Crystal record: CuAg3P4Se4 (Pm)

CuAg3P4Se4 was modelled from CuPSe (Pnma; itself a constructed crystal) by replacing 75% of the Cu by Ag in an ordered pattern.

r2SCAN: meta-GGA DFT (VASP), gave the structure
PBEsol: plane-wave DFT (VASP), relaxed for itself
PET-OMat-S: machine-learned potential, relaxed for itself

Computing times, on virtual CPUs of a shared Intel Xeon server
Method | k-points | One run
r2SCAN (VASP) | 3×9×6 | not given
r2SCAN (GPAW) | 3×9×6 | 5.2 min on 8 CPUs
PBEsol (VASP) | 3×9×6 | not given
r2SCAN-L (VASP) | 3×9×6 | not given
HSEsol (VASP) | 2×5×3 | not given
HSE06 (VASP) | 4×10×6 | not given
PET-OMat-S | n/a | under 1 s on 1 CPU
One run is the wall time to compute the 12-atom cell from scratch, at fixed geometry with those k-points, plus any analysis of its bands, orbitals and charges, which differs between methods. HSE06 (VASP) takes its exact exchange from every second k-point along each axis.

The formation energy's elemental references include orthorhombic P.

data_CuAg3P4Se4
_symmetry_space_group_name_H-M 'Pm'
_symmetry_Int_Tables_number 6
_cell_length_a 5.852
_cell_length_b 3.667
_cell_length_c 12.213
_cell_angle_alpha 90
_cell_angle_beta 91.56
_cell_angle_gamma 90
loop_
_atom_site_label
_atom_site_fract_x
_atom_site_fract_y
_atom_site_fract_z
P1 0.6174 0 0.9963
P2 0.3685 0.5 0.9802
P3 0.1116 0.5 0.5043
P4 0.8734 0 0.5072
Ag1 0.901 0 0.1418
Cu1 0.0926 0.5 0.8521
Ag2 0.3925 0.5 0.3661
Ag3 0.5998 0 0.6486
Se1 0.7182 0 0.338
Se2 0.2729 0.5 0.6744
Se3 0.2319 0.5 0.1499
Se4 0.8202 0 0.841

Cu has 1 P at 2.22 and 3 Se at 2.43 to 2.44 Å; Ag has 1 P at 2.39 to 2.40 and 3 Se at 2.65 to 2.78 Å.

Method | Formation energy (eV/atom) | Volume per atom (Å³) | Bulk modulus (GPa)
r2SCAN | −0.100 | 21.83 | n/a
PBEsol | −0.050 | 21.25 | n/a
PET-OMat-S | −0.072 | 22.48 | 51

It has no band gap in r2SCAN. It has none in HSE06 either.

At 0 K, PET-OMat-S finds a vibration that is very soft or unstable. Its r2SCAN energy of mixing from CuPSe and AgPSe in the Pnma structure is +8 meV/atom.